SrCaPb4Sn2Te8 (I4/mmm)

This crystal was derived from SrPb2SnTe4 (P4/mmm; itself a constructed crystal) by replacing 50% of the Sr by Ca in an ordered pattern.

VASP relaxed the cell in HSE06, with PBE PAW potentials (Ca_sv, Sr_sv, Sn_d, Te_GW, Pb_d), a 450 eV cutoff, Gaussian smearing of 0.02 eV, 25% exact exchange screened at 0.2 1/Å, and energies, forces and stresses corrected to twice the k-points along each axis by r2SCAN's change. A copy was also relaxed with r2SCAN (VASP).

Computing times, on virtual CPUs of a shared Intel Xeon server
Method | k-points | One run
HSE06 (VASP) | 2×2×2 | 7 min on 8 CPUs
r2SCAN (VASP) | 4×4×4 | 4.3 min on 6 CPUs
HLE17 (VASP) | 4×4×4 | 27 min on 4 CPUs
DD-r2SCANH (VASP) | 2×2×2 | 2.2 min on 16 CPUs
One run is the wall time to compute the 16-atom cell from scratch, at fixed geometry with those k-points, plus any analysis of its bands, orbitals and charges, which differs between methods. One run of DD-r2SCANH (VASP) leaves out the run for its permittivity. Semilocal runs correct the energies, forces and stresses of HSE06 (VASP) for a coarse k-mesh, and a single run's time leaves them out.

Spin-orbit coupling is left out of the properties listed below, though the crystal holds Pb and Te. The HSE06 k-mesh is coarse, which can put its gap about 0.1 eV off.

The crystal is tetragonal (I4/mmm). Its primitive cell in POSCAR format:
SrCaPb4Sn2Te8
1.0
-4.5872 4.5872 0
-4.5872 -4.5872 0
4.5872 0 13.0031
Ca Sr Sn Te Pb
1 1 2 8 4
Direct
0 0 0
0.5 0.5 0
0.2496 0.2496 0.4991
0.7504 0.7504 0.5009
0 0.5 0
0.5 0 0
0.25 0.75 0.5
0.75 0.25 0.5
0.1244 0.1244 0.2489
0.6294 0.6294 0.2588
0.3706 0.3706 0.7412
0.8756 0.8756 0.7511
0.1261 0.6261 0.2522
0.6261 0.1261 0.2522
0.3739 0.8739 0.7478
0.8739 0.3739 0.7478

Method | Band gap (eV) | Formation energy (eV/atom) | Volume per atom (Å³) | Harmonic-mean electron mass (m_e)
HSE06 | 1.15 | −0.762 | 34.20 | n/a
r2SCAN | 0.97 | −0.800 | 34.49 | 0.152

In HSE06 the gap is indirect; the conduction edge is mainly Pb p and Te s. HLE17 in the program VASP disagrees on the harmonic-mean electron mass, giving 0.266 m_e. PBEsol in the program VASP disagrees on the band gap, giving 0.61 eV.

At 0 K, the machine-learned potential PET-MAD-S 1.6 finds it unstable, with imaginary vibration at the zone centre (down to 37i cm⁻¹).